Relaxed structures from a DFT study of a free-standing (010) film of 2 cation layers cut from polar orthorhombic (Pca21) Hf0.5Zr0.5O2; polar axis c, Hf and Zr in alternate planes, with 2 × (O replaced by 2 F) on each face per 27 Å² cell

They can include metastable forms, forms that only their symmetry keeps from distorting, and reference structures, such as a clean host or a free molecule. Many lattices were held, and may come from another functional. Learned potentials proposed many of the starting structures, and made any amorphous part.

A film (8 F, 2 Hf, 4 O and 2 Zr atoms), relaxed in r2SCAN+rVV10:
16
Lattice="5.0614 0 0 -0.0189 5.2481 0 0 0 19.7" pbc="T T F"
F 3.176 3.202 7.006
F 0.641 4.575 7.072
F 3.094 0.63 7.839
F 0.591 1.915 7.838
Hf 1.217 0.101 8.697
Zr 3.734 2.501 8.653
O 2.419 3.858 9.623
O 4.958 3.986 9.638
O 4.995 1.235 10.077
O 2.456 1.362 10.065
Hf 1.145 2.724 11.003
Zr 3.673 5.124 11.049
F 4.328 3.258 11.864
F 1.758 4.545 11.862
F 1.713 1.96 12.628
F 4.247 0.587 12.694

A film (8 F, 2 Hf, 4 O and 2 Zr atoms), relaxed in r2SCAN+rVV10:
16
Lattice="5.0614 0 0 -0.0189 5.2481 0 0 0 19.1" pbc="T T F"
F 2.415 3.654 7.033
F 4.961 4.233 7.024
F 2.75 1.144 7.375
F 0.236 1.449 7.386
Zr 3.896 2.774 8.206
Hf 1.354 5.086 8.208
O 0.617 3.367 9.234
O 3.134 4.53 9.231
O 0.628 0.743 9.868
O 3.143 1.906 9.87
Zr 3.906 0.15 10.895
Hf 1.364 2.463 10.894
F 2.741 3.768 11.727
F 0.227 4.074 11.718
F 2.424 1.03 12.068
F 4.97 1.609 12.076

A film (8 F, 2 Hf, 4 O and 2 Zr atoms), relaxed in r2SCAN+rVV10:
16
Lattice="5.0614 0 0 -0.0189 5.2481 0 0 0 19" pbc="T T F"
F 2.412 3.646 6.988
F 4.958 4.239 6.979
F 2.762 1.135 7.322
F 0.248 1.456 7.331
Zr 3.9 2.771 8.157
Hf 1.357 5.088 8.157
O 0.616 3.369 9.186
O 3.132 4.527 9.184
O 0.626 0.745 9.813
O 3.142 1.903 9.816
Zr 3.909 0.147 10.843
Hf 1.366 2.464 10.842
F 2.751 3.76 11.678
F 0.238 4.08 11.669
F 2.422 1.023 12.012
F 4.968 1.614 12.021
